Relaxed structures: amorphous Si65Al30Y5 oxynitride with 62% N

A learned potential made each cell by melting and quenching, and DFT then relaxed it at 0 K.

A cell of the glass, with its volume free (Al13N37O23Si28Y2), relaxed in r2SCAN+rVV10:
103
Lattice="10.5541 0 0 0 10.5541 0 0 0 10.5541" pbc="T T T"
N 9.792 4.841 0.15
Si 2.71 0.493 0.323
Si 9.873 0.982 0.25
O 6.853 4.474 0.485
O 2.333 7.157 0.462
Si 5.49 3.523 0.786
Al 5.287 9.057 0.83
N 4.056 4.489 0.884
Si 8.413 7.37 0.915
O 10.14 7.845 0.949
Si 2.515 3.744 1.014
N 3.546 9.755 0.991
N 6.237 0.186 1.132
O 9.098 10.325 1.13
N 2.511 2.016 1.165
O 7.336 8.559 1.218
N 0.983 10.546 1.236
O 10.261 2.088 1.619
Si 3.005 8.272 1.587
Al 10.162 3.917 1.812
Si 7.665 10.083 1.824
N 4.541 7.608 1.962
Si 0.334 9.086 1.971
Si 1.215 1.446 2.149
N 1.428 4.048 2.334
O 8.381 6.517 2.262
N 5.672 2.794 2.354
N 1.728 8.367 2.739
Al 5.895 1.015 2.905
O 9.725 8.987 3.126
O 9.145 4.133 3.216
Si 4.649 6.738 3.398
N 7.41 10.51 3.404
O 5.539 5.306 3.608
Al 9.214 7.311 3.587
N 1.556 1.593 3.79
Si 1.895 3.309 3.824
Si 5.249 3.636 3.753
N 0.174 6.535 4.02
N 3.112 6.288 4.091
Si 1.659 7.272 4.122
N 3.582 3.543 4.419
N 4.931 0.842 4.504
Al 8.094 3.513 4.542
Al 10.148 4.96 4.531
O 5.408 7.659 4.526
Al 8.632 9.656 4.459
O 8.134 7.965 4.811
N 6.379 3.107 4.971
N 0.941 3.955 5.024
O 9.083 2.268 5.092
Si 3.384 5.082 5.289
Al 0.963 0.753 5.355
N 9.93 10.434 5.453
O 1.813 7.967 5.608
O 2.629 10.366 5.634
Al 3.445 1.482 5.681
Si 5.929 1.614 5.745
N 8.676 4.854 5.667
Y 6.841 6.362 5.719
Y 5.321 9.452 5.664
Si 8.887 1.04 6.034
N 7.219 0.282 6.184
O 4.804 5.361 6.255
N 1.625 1.987 6.726
Si 1.285 3.712 6.65
N 2.521 4.898 6.733
Si 2.273 9.092 6.658
N 4.777 1.535 6.973
Si 9.07 4.895 7.321
O 3.802 8.685 7.279
O 8.565 6.463 7.479
N 6.316 7.778 7.507
N 1.092 9.713 7.637
N 8.836 1.315 7.707
Si 3.909 5.052 7.695
N 0.102 4.372 7.776
Si 7.76 10.506 7.891
N 8.666 9.063 8.264
Al 1.263 0.962 8.386
Si 7.796 7.579 8.406
Si 4.832 7.831 8.388
O 4.02 3.729 8.53
N 8.205 4.049 8.608
Si 10.414 9.083 8.608
Al 4.286 2.01 8.707
N 4.095 6.352 8.741
Si 8.9 2.453 8.933
O 6.576 0.179 8.954
O 0.256 7.577 9.088
N 2.859 0.923 9.271
N 0.058 2.343 9.509
Si 0.378 4.041 9.5
O 10.449 10.475 9.557
O 5.199 8.528 9.759
N 7.946 6.72 9.96
N 5.476 2.312 10.133
Si 8.078 4.963 10.102
N 1.763 4.75 10.2
Si 6.64 1.147 10.303
N 8.281 1.721 10.338
Al 3.397 5.801 10.321
Al 0.658 6.595 10.488

A cell of the glass, with its volume free (Al13N37O23Si28Y2), relaxed in r2SCAN+rVV10:
103
Lattice="10.5597 0 0 0 10.5597 0 0 0 10.5597" pbc="T T T"
Si 2.57 3.319 0.034
Si 2.598 6.174 0.122
N 1.368 2.222 0.65
Si 8.063 2.774 0.603
N 2.092 4.779 0.81
O 8.089 1.081 0.889
O 3.958 2.915 0.896
Si 3.09 8.935 0.93
N 6.951 9.307 0.894
Si 5.254 1.912 1.014
O 6.497 2.993 0.975
Si 8.44 8.278 1.003
N 1.859 10.127 1.042
N 2.218 7.442 1.105
Al 0.128 4.462 1.33
O 9.131 3.522 1.467
Si 6.563 5.863 1.509
N 7.939 6.819 1.824
N 9.56 9.272 1.816
O 4.282 8.781 2.045
Si 5.651 9.67 2.107
N 5.132 0.736 2.231
Si 0.584 9.814 2.196
O 10.542 6.351 2.265
Al 8.708 0.249 2.395
Si 1.218 2.106 2.422
N 5.598 5.157 2.589
Si 1.456 7.097 2.632
N 10.529 0.886 2.821
Y 3.386 4.35 2.831
N 0.856 3.667 2.929
Si 9.017 6.409 3.094
O 2.542 1.585 3.164
N 1.389 8.72 3.286
O 6.414 9.251 3.465
O 7.417 2.583 3.621
O 8.91 4.959 3.727
N 2.302 6.117 3.693
Al 4.17 1.245 3.845
Al 6.153 3.84 3.794
O 4.573 2.982 3.895
O 8.996 7.512 4.208
N 8.445 0.103 4.311
Al 10.32 4.125 4.303
Si 9.868 1.064 4.493
Si 2.618 8.762 4.589
Si 6.825 10.168 4.738
O 4.019 7.948 4.781
O 5.664 0.822 4.92
N 9.737 2.607 5.242
Al 7.811 2.869 5.307
Si 1.957 6.175 5.316
N 3.185 10.258 5.271
O 0.315 0.135 5.354
N 6.559 4.188 5.546
O 0.417 5.361 5.544
Y 9.862 8.708 5.55
N 1.517 7.834 5.69
Al 4.527 8.968 6.181
N 6.453 9.391 6.178
Al 1.798 0.281 6.32
Al 5.569 1.06 6.716
N 2.498 5.395 6.768
N 1.751 1.95 6.918
Al 0.061 2.492 6.932
N 7.103 2.148 7.037
Si 5.875 3.629 6.96
N 4.502 2.514 7.126
Si 0.822 5.299 7.281
Si 1.737 8.059 7.399
N 3.425 8.194 7.543
O 1.004 9.581 7.542
O 9.559 1.201 7.598
N 8.984 8.584 7.656
N 10.372 4.067 7.804
Al 7.155 8.993 7.803
O 4.913 10.407 7.854
Si 3.008 2.33 7.962
N 5.601 4.863 8.103
N 0.537 6.858 8.092
Al 3.741 5.055 8.177
Si 8.11 1.67 8.304
Al 9.841 10.128 8.439
N 8.338 5.852 8.565
Si 9.405 7.24 8.642
N 6.058 7.679 8.589
Si 6.604 6.034 8.846
N 7.834 0.035 8.928
Si 4.354 7.861 8.921
N 2.8 3.676 8.98
Si 9.287 4.439 9.073
N 2.877 1.011 9.255
Si 4.3 0.108 9.352
N 8.383 2.953 9.462
N 3.666 6.391 9.488
O 0.118 0.237 9.782
N 3.964 9.13 10.039
O 9.172 7.921 10.143
N 5.581 0.931 10.182
Si 1.529 0.726 10.345
O 10.16 5.018 10.296
Si 7.069 0.104 10.424
O 6.378 5.806 10.494

A cell of the glass, with its volume free (Al12N36O21Si27Y2), relaxed in r2SCAN+rVV10:
98
Lattice="10.3868 0 0 0 10.3868 0 0 0 10.3868" pbc="T T T"
N 5.414 0.475 0.025
O 8.059 3.922 0.237
N 3.04 1.827 0.32
Al 0.148 8.179 0.338
Si 3.74 0.268 0.399
N 8.24 0.915 0.369
O 5.183 3.327 0.524
N 4.557 7.473 0.465
Si 1.216 3.71 0.867
Si 6.82 0.193 1.05
Si 9.829 0.561 0.984
O 1.647 7.523 0.967
O 0.154 2.068 1.095
Al 9.046 3.091 1.304
Si 7.67 7.392 1.252
N 6.684 8.838 1.315
Si 3.804 3.004 1.378
O 10.295 4.443 1.549
O 9.235 7.809 1.525
N 2.606 4.159 1.65
Si 4.982 8.472 1.732
N 4.043 9.953 1.959
O 6.961 6.348 2.332
O 9.837 10.128 2.343
N 6.542 0.858 2.647
N 4.196 2.262 2.899
Y 2.635 6.131 2.88
Si 4.819 0.693 2.979
O 8.676 2.756 2.98
N 4.758 7.693 3.275
Si 5.706 6.243 3.416
N 4.578 5.024 3.545
Al 9.444 8.83 3.498
Si 7.41 2.004 3.7
Y 9.861 4.791 3.76
O 9.388 7.043 3.983
Si 4.742 3.413 4.091
O 7.636 8.656 4.071
N 6.455 3.234 4.322
N 1.449 5.046 4.427
N 2.243 8.424 4.362
N 4.963 10.214 4.521
Si 3.893 8.551 4.551
Si 6.76 9.911 4.696
O 6.621 6.292 4.811
N 7.815 0.848 4.93
Si 8.168 6.938 5.102
N 10.125 9.631 5.053
N 2.274 0.63 5.409
Si 1.42 9.536 5.384
Al 6.953 4.524 5.534
N 3.968 2.817 5.591
N 8.66 5.165 5.631
Si 9.286 0.532 5.808
Al 3.995 0.964 5.786
O 10.148 1.891 5.859
Si 1.636 5.186 6.077
N 4.266 8.025 6.126
Al 1.473 2.053 6.223
O 6.634 9.281 6.229
N 3.286 5.337 6.597
O 5.752 4.495 6.713
N 8.394 7.4 6.742
N 0.598 6.351 6.844
O 1.139 3.742 6.859
Si 4.258 3.939 6.851
Si 9.292 5.964 7.052
Si 5.36 8.79 7.209
Si 3.776 6.798 7.283
N 1.431 9.262 7.29
N 4.434 0.017 7.509
Al 7.996 8.952 7.531
N 8.953 0.114 7.55
Si 1.121 7.595 7.903
O 5.247 7.186 8.045
N 1.924 1.344 8.114
Si 2.732 10.159 8.108
Al 0.233 0.427 8.442
N 4.046 3.22 8.431
Al 0.057 3.747 8.396
N 9.074 4.98 8.413
N 6.504 1.946 8.53
N 2.647 7.155 8.48
N 6.461 9.215 8.609
Si 5.715 0.436 8.751
O 9.804 2.135 8.755
Al 8.218 1.45 8.863
O 6.311 4.678 9.057
O 10.362 7.731 9.051
Si 2.608 2.58 9.181
Si 5.564 3.267 9.297
N 1.413 3.735 9.593
Si 7.8 5.12 9.56
Al 5.961 7.614 9.658
N 2.948 9.634 9.707
N 7.521 6.73 10.095
Al 2.932 7.81 10.154
O 0.146 10.039 10.182

A cell of the glass, with its volume free (Al13N37O23Si28Y2), relaxed in r2SCAN+rVV10:
103
Lattice="10.5029 0 0 0 10.5029 0 0 0 10.5029" pbc="T T T"
Si 7.841 2.736 0.094
Si 8.868 5.671 0.195
Si 1.377 6.707 0.162
Al 2.431 0.332 0.308
Si 8.557 0.004 0.423
O 4.426 7.304 0.533
N 3.995 1.206 0.605
N 10.494 5.735 0.554
Al 1.163 4.401 0.97
N 0.926 2.617 1.051
N 6.921 8.161 1.058
Si 3.412 8.448 1.071
N 9.432 9.295 1.214
N 7.076 0.363 1.333
Al 5.972 6.512 1.334
N 1.872 7.832 1.379
N 4.07 3.824 1.498
N 7.938 5.95 1.658
N 7.758 3.032 1.796
N 1.569 0.095 1.938
Si 6.179 9.508 1.913
Si 4.136 2.136 1.972
Al 0.589 9.071 1.957
Al 8.591 7.86 2.087
N 4.45 9.282 2.119
Si 7.009 1.671 2.437
Si 1.308 1.67 2.456
N 1.651 4.862 2.718
Al 8.026 4.494 2.812
O 5.454 1.882 2.871
Si 3.125 4.099 2.882
O 5.39 6.746 3.148
O 10.166 7.842 3.121
N 2.821 2.365 3.192
O 0.134 1.882 3.582
N 6.562 9.239 3.596
Al 4.814 8.527 3.769
O 7.614 1.262 3.884
O 4.16 4.643 3.951
N 9.52 4.453 4.051
Si 0.742 4.918 4.079
N 6.96 4.792 4.385
Si 5.409 5.582 4.366
Si 10.448 7.561 4.737
Si 7.04 10.435 4.703
Si 10.115 2.848 4.767
O 2.378 0.485 5.119
N 8.812 6.986 5.108
O 0.884 8.832 5.136
N 0.961 6.22 5.166
N 1.095 3.677 5.346
Si 8.403 5.331 5.252
N 3.758 8.557 5.285
Al 2.75 2.169 5.352
O 5.869 0.561 5.663
Si 2.337 9.482 5.665
N 9.044 2.303 5.843
N 8.269 9.987 5.801
O 4.242 2.958 5.865
N 4.864 6.039 5.887
Y 6.596 2.671 6.009
Al 8.072 8.228 6.226
Si 4.636 7.606 6.443
O 6.236 8.222 6.45
Si 1.206 5.169 6.502
Si 8.914 0.852 6.656
Al 4.268 4.492 6.759
O 8.407 4.689 6.753
O 10.319 0.475 7.327
O 2.123 1.959 7.278
N 2.532 4.72 7.396
O 9.389 8.16 7.411
N 2.152 9.658 7.398
O 5.839 4.123 7.525
O 7.658 1.333 7.635
O 0.007 5.683 7.686
Y 6.244 10.179 7.77
Si 1.324 0.575 7.868
N 3.837 7.597 7.992
Al 9.476 4.178 8.149
Si 2.162 3.32 8.346
O 4.67 0.772 8.541
Si 10.085 7.221 8.474
Si 2.504 8.507 8.581
N 0.465 3.288 8.892
O 6.263 8.023 8.996
Al 6.421 4.21 9.138
N 1.103 7.633 9.17
N 3.625 3.229 9.296
Al 4.897 6.994 9.341
N 1.238 0.749 9.533
O 7.956 9.742 9.539
N 8.743 7.002 9.603
Si 4.714 1.88 9.697
N 8.309 4.263 9.716
N 6.277 2.564 9.94
Si 7.562 8.2 9.93
Si 0.246 2.022 10.091
N 5.42 5.389 10.117
O 3.098 9.25 10.054
N 9.093 1.545 10.369
Si 3.875 4.528 10.453
N 2.439 5.389 10.476

A cell of the glass, with its volume free (Al13N37O23Si28Y2), relaxed in r2SCAN+rVV10:
103
Lattice="10.5946 0 0 0 10.5946 0 0 0 10.5946" pbc="T T T"
Si 0.142 7.112 0.009
N 1.572 2.245 0.085
N 6.943 6.953 0.142
O 10.116 8.636 0.06
Al 3.006 1.009 0.243
N 1.629 10.276 0.238
N 6.44 1.221 0.396
O 4.577 5.585 0.382
Al 7.701 3.092 0.736
N 8.609 4.693 0.827
Si 6.574 8.518 0.757
Al 8.15 0.363 0.864
Si 10.219 4.762 1.318
O 3.758 1.923 1.547
Si 5.451 1.874 1.633
N 8.837 1.856 1.596
N 5.963 3.49 1.555
N 0.14 6.398 1.616
O 5.138 8.336 1.607
N 7.681 9.413 1.622
Si 4.825 4.667 1.807
O 3.042 4.439 1.939
Si 1.461 10.141 1.918
Al 2.056 2.779 2.132
O 3.077 9.933 2.235
N 0.273 3.611 2.433
N 2.729 7.298 2.485
Si 3.917 8.58 2.636
N 0.533 8.949 2.62
N 1.016 1.06 2.686
Si 10.049 2.045 2.715
Si 0.969 7.305 2.789
O 5.722 0.989 2.935
Si 3.11 5.766 3.121
N 4.769 5.442 3.346
Y 7.242 9.646 3.864
O 4.478 8.832 4.132
N 2.119 2.9 4.231
Al 0.734 4.163 4.159
O 9.533 2.063 4.271
N 1.906 5.673 4.293
O 10.56 7.428 4.314
Si 0.139 9.145 4.29
Al 1.826 0.967 4.475
Al 5.146 1.292 4.536
O 7.281 7.671 4.528
N 9.432 10.032 4.741
O 3.535 0.64 4.796
O 9.881 4.882 4.756
O 1.638 9.546 4.908
O 4.779 3.039 4.977
Al 5.121 4.876 5.083
N 6.504 0.632 5.423
Si 9.701 0.93 5.521
Si 3.175 3.14 5.492
Si 10.05 6.265 5.531
Al 3.398 9.341 5.485
N 0.728 1.201 5.931
Si 2.31 6.167 5.996
Si 7.199 7.139 6.036
N 5.923 5.952 6.245
N 3.394 4.71 6.285
N 3.348 7.509 6.375
N 8.814 6.828 6.524
N 0.761 6.292 6.673
Si 7.16 1.321 6.752
N 8.827 1.13 6.956
O 7.103 3.004 6.956
N 2.917 2.332 7.072
Si 4.895 7.084 7.108
N 6.24 8.21 7.115
O 3.665 10.102 7.095
Si 1.266 1.753 7.367
Al 4.331 1.065 7.773
Al 10.095 7.06 7.835
Si 3.615 3.79 7.888
N 6.301 0.467 8.095
O 0.231 8.732 8.224
Si 6.743 9.304 8.279
N 0.291 2.794 8.365
N 5.023 3.052 8.395
Si 6.648 3.56 8.429
O 1.419 0.54 8.51
Al 9.215 1.942 8.536
O 8.343 9.076 8.481
Y 2.543 9.14 8.723
N 4.469 6.741 8.788
N 2.573 4.43 9.032
N 6.884 5.099 9.147
Si 9.71 9.394 9.262
O 7.863 2.784 9.388
N 4.036 0.502 9.521
N 9.602 6.438 9.49
Si 1.232 3.558 9.591
Si 5.696 0.343 9.772
N 9.619 0.474 9.789
Al 3.075 5.988 9.806
Si 5.733 6.18 9.817
N 6.081 9.283 9.861
Si 0.705 0.866 10.027
O 1.747 7.155 10.033
Si 8.168 5.812 10.19
O 0.529 4.597 10.56

A cell of the glass, with its volume free (Al12N35O22Si26Y3), relaxed in r2SCAN+rVV10:
98
Lattice="10.4934 0 0 0 10.4934 0 0 0 10.4934" pbc="T T T"
Al 10.037 10.001 0.217
N 5.798 7.116 0.291
Si 3.999 1.175 0.373
O 1.336 1.847 0.516
Si 3.56 4.275 0.529
Si 0.65 4.582 0.933
N 10.343 6.118 0.991
Al 2.267 9.01 1.199
Si 6.773 0.449 1.291
N 7.757 5.22 1.283
N 5.048 4.378 1.399
Si 6.173 5.708 1.399
N 2.954 0.273 1.548
N 9.253 8.805 1.523
N 5.311 1.482 1.615
N 2.221 4.45 1.559
Si 5.356 7.958 1.681
Si 1.493 1.163 1.938
O 0.142 0.221 2.005
Si 10.339 7.552 1.986
O 3.724 8.266 2.047
O 5.838 9.549 1.961
Si 9.146 5.396 2.19
N 9.946 3.821 2.254
N 8.005 0.793 2.387
O 1.366 8.149 2.517
Al 4.467 0.105 2.639
Si 5.245 3.107 2.632
Si 9.158 10.057 2.695
N 5.804 6.745 2.773
Al 8.331 2.482 3.004
N 1.541 2.027 3.316
N 9.662 6.665 3.279
Al 2.734 4.522 3.352
N 6.711 3.201 3.484
Si 0.33 3.171 3.602
N 3.936 3.16 3.671
Al 2.826 7.759 3.754
O 2.923 6.098 4.049
N 4.035 0.25 4.323
O 1.175 4.359 4.324
O 8.195 5.066 4.306
N 9.561 2.328 4.372
N 9.206 9.791 4.383
Al 2.968 1.812 4.513
Si 5.864 6.913 4.461
Si 8.738 6.568 4.661
O 4.706 8.144 4.712
N 7.406 7.606 4.81
Si 6.897 4.189 4.884
O 1.439 0.129 5.205
Al 10.218 0.645 5.212
N 5.692 5.389 5.285
O 2.11 8.169 5.383
Si 7.939 9.142 5.353
Si 4.844 9.743 5.385
N 6.46 9.98 5.733
O 9.592 6.636 6.028
Al 9.301 2.998 6.106
Y 1.357 5.934 6.058
O 2.435 2.345 6.193
Si 2.143 9.587 6.212
N 7.612 3.536 6.285
N 10.138 1.512 6.786
O 0.272 3.97 6.758
N 3.822 9.896 6.795
Si 5.022 5.105 6.878
Si 0.976 2.472 7.003
O 3.328 5.461 7.013
N 8.441 9.124 7.029
N 5.239 3.476 7.398
Si 7.027 10.032 7.382
Al 9.378 7.587 7.575
Si 6.835 2.874 7.657
O 1.434 9.648 7.668
N 7.05 1.134 7.845
Y 3.751 2.046 8.016
N 5.472 6.27 8.012
N 0.633 7.146 8.066
O 5.895 9.017 8.323
Si 4.259 9.472 8.428
O 1.547 2.257 8.53
Al 3.749 6.337 8.569
O 8.185 6.993 8.769
O 3.261 8.111 8.808
Si 1.412 8.421 8.772
Al 6.472 7.328 9.028
N 7.694 3.118 9.143
Si 7.977 1.402 9.369
N 4.096 0.253 9.48
N 9.665 1.069 9.733
Y 8.729 5.025 9.675
Si 0.381 2.271 9.771
O 3.32 5.288 9.824
N 0.114 3.903 9.99
N 7.228 0.179 10.269
O 3.69 2.705 10.324
N 1.116 9.048 10.305
